Relaxed point defects in BaNdCo2O5 (Pmmm)

Each is one defect in a periodic cell, named by the atoms that it adds and removes. Nearby atoms may have rearranged, and its site needn't be the most stable one. Unless it was free, the lattice is the bulk crystal's, which may come from another functional.

One interstitial O atom (Ba6Co12Nd6O31, net moment 4 μB), relaxed in r2SCAN with the lattice free:
55
Lattice="0 -7.9875 0 0 11.9813 7.5542 -11.7829 -11.9813 0" pbc="T T T"
O -9.876 -17.969 0.016
O -1.897 -1.994 0.016
O -5.886 -5.988 0.083
Co -9.853 -13.976 1.786
Co -1.92 -5.988 1.786
Co -9.825 -9.982 1.942
Co -5.886 -9.982 1.864
Co -1.948 -1.994 1.942
Co -5.886 -5.988 1.951
O -5.886 -8.178 2.196
O -7.935 -5.988 2.166
O -3.838 -5.988 2.166
O -5.886 -3.798 2.196
O -9.824 -12.063 2.272
O -11.719 -9.982 2.299
O -7.953 -9.982 2.285
O -9.824 -7.901 2.272
O -1.949 -4.075 2.272
O -3.82 -1.994 2.285
O -0.054 -1.994 2.299
O -1.949 0.086 2.272
Nd -11.778 -11.979 3.773
Nd -11.778 -7.985 3.773
Nd -7.837 -7.901 3.773
O -5.886 -5.988 3.773
Nd -7.837 -4.075 3.773
Nd -3.936 -4.075 3.773
Nd -3.936 0.087 3.773
O -11.719 -9.982 5.247
O -0.054 5.993 5.247
O -9.824 -7.901 5.274
O -9.824 -4.075 5.274
O -7.953 -1.994 5.261
O -3.82 -1.994 5.261
O -1.949 0.086 5.274
O -1.949 3.912 5.274
O -7.935 -5.988 5.381
O -5.886 -3.798 5.35
O -5.886 -0.191 5.35
O -3.838 1.999 5.381
Co -9.825 -1.994 5.604
Co -5.886 1.999 5.595
Co -1.948 5.993 5.604
Co -5.886 -1.994 5.683
Co -9.853 -5.988 5.761
Co -1.92 1.999 5.761
O -9.876 -1.994 7.531
O -5.886 1.999 7.463
O -1.897 5.993 7.531
Ba -11.778 -7.985 7.55
Ba -11.778 -3.991 7.55
Ba -7.863 -3.991 7.55
Ba -7.863 0.003 7.55
Ba -3.91 3.996 7.55
Ba -3.91 7.99 7.55
